Relaxed surfaces of MgSc5N6 (C2/m)

Miller indices refer to the conventional cell with roughly a = 5.5 Å, b = 9.6 Å, c = 5.5 Å, beta = 109.5°. A slab's termination, or an adsorbate's site, needn't be the most stable one. Unless it was free, the lattice is the bulk crystal's, which may come from another functional.

A (131) slab (5 Mg, 30 N and 25 Sc atoms), relaxed in r2SCAN:
60
Lattice="7.0894 0 0 -2.8364 8.5141 0 0 0 23.9348" pbc="T T F"
N 2.105 0.755 7.524
Sc 4.268 1.397 7.535
N 6.377 2.129 7.46
Sc 1.404 2.83 7.544
N 3.564 3.539 7.514
Sc -1.406 4.269 7.526
N 0.72 4.912 7.519
Sc 2.818 5.694 7.516
N 4.922 6.365 7.506
N 2.174 7.831 7.523
Sc -2.818 8.507 7.528
Mg -0.002 7.092 7.585
Sc 2.125 0.703 9.733
N 4.231 1.399 9.688
Mg -0.704 2.123 9.721
N 1.452 2.854 9.712
Sc 3.555 3.547 9.735
N -1.428 4.294 9.689
Sc 0.717 4.969 9.743
N 2.827 5.679 9.658
Sc -2.125 6.385 9.734
Sc 2.129 7.802 9.74
N -2.817 8.474 9.7
N 0.015 7.089 9.784
N 2.121 0.715 11.945
Sc 4.258 1.417 11.967
N -0.694 2.118 11.989
Sc 1.421 2.835 11.961
N 3.56 3.504 11.959
Sc 5.67 4.251 11.953
N 0.689 4.944 11.96
Mg 2.84 5.674 11.967
N -2.098 6.404 11.975
Sc 0.01 7.096 11.982
N 2.12 7.843 11.976
Sc -2.83 8.512 11.973
Mg 2.131 0.71 14.214
N 4.286 1.435 14.247
Sc -0.697 2.13 14.202
N 1.408 2.873 14.235
Sc 3.551 3.545 14.195
N 5.665 4.259 14.151
Sc 0.715 4.962 14.201
Sc 4.963 6.379 14.192
N 0.019 7.054 14.246
Sc 2.125 7.8 14.199
N 4.228 8.494 14.223
N 2.854 5.668 14.277
Sc 0.024 0.003 16.39
Sc 4.249 1.436 16.4
N -0.678 2.078 16.411
Sc 1.409 2.841 16.406
N 3.506 3.517 16.412
Mg -1.407 4.255 16.35
N 0.759 4.983 16.429
Sc 2.863 5.653 16.419
N -2.13 6.436 16.416
Sc -0.003 7.078 16.409
N 2.116 7.809 16.421
N 2.14 0.705 16.475

A (10-1) slab (5 Mg, 30 N and 25 Sc atoms), relaxed in r2SCAN:
60
Lattice="6.34 0 0 0 9.514 0 0 0 23.9576" pbc="T T F"
N 0.005 0 7.538
N 3.167 0 7.463
Sc 1.596 1.609 7.542
N 3.199 3.13 7.533
N 6.311 3.134 7.515
Sc 4.758 4.757 7.515
N 3.199 6.384 7.533
N 6.311 6.38 7.515
Sc 1.596 7.905 7.542
Sc 4.747 1.586 7.55
Mg 1.586 4.757 7.586
Sc 4.747 7.928 7.55
Sc 0.005 0 9.745
Mg 3.172 0 9.734
N 1.57 1.613 9.698
N 4.776 1.608 9.722
Sc 0.001 3.182 9.743
Sc 3.174 3.17 9.749
N 4.756 4.757 9.654
Sc 0.001 6.332 9.743
Sc 3.174 6.344 9.749
N 1.57 7.901 9.698
N 4.776 7.906 9.722
N 1.589 4.757 9.792
N 0.007 0 11.938
N 3.171 0 12.02
Sc 1.589 1.576 11.979
Sc 4.759 1.589 11.979
N 0.017 3.138 11.987
N 3.161 3.138 11.97
Sc 1.589 4.757 11.979
Mg 4.759 4.757 11.979
N 0.017 6.376 11.987
N 3.161 6.376 11.97
Sc 1.589 7.938 11.979
Sc 4.759 7.925 11.979
Mg 0.006 0 14.224
Sc 3.173 0 14.213
N 4.742 1.608 14.235
Sc 0.004 3.17 14.209
Sc 3.177 3.182 14.215
N 1.589 4.757 14.166
Sc 0.004 6.344 14.209
Sc 3.177 6.332 14.215
N 4.742 7.906 14.235
N 1.608 1.613 14.26
N 4.762 4.757 14.303
N 1.608 7.901 14.26
N 3.173 0 16.419
Sc 1.582 1.609 16.416
Sc 4.771 1.586 16.407
N 3.207 3.134 16.442
N 6.319 3.13 16.424
Mg 1.592 4.757 16.371
Sc 4.76 4.757 16.443
N 3.207 6.38 16.442
N 6.319 6.384 16.424
Sc 1.582 7.905 16.416
Sc 4.771 7.928 16.407
N 0.011 0 16.494
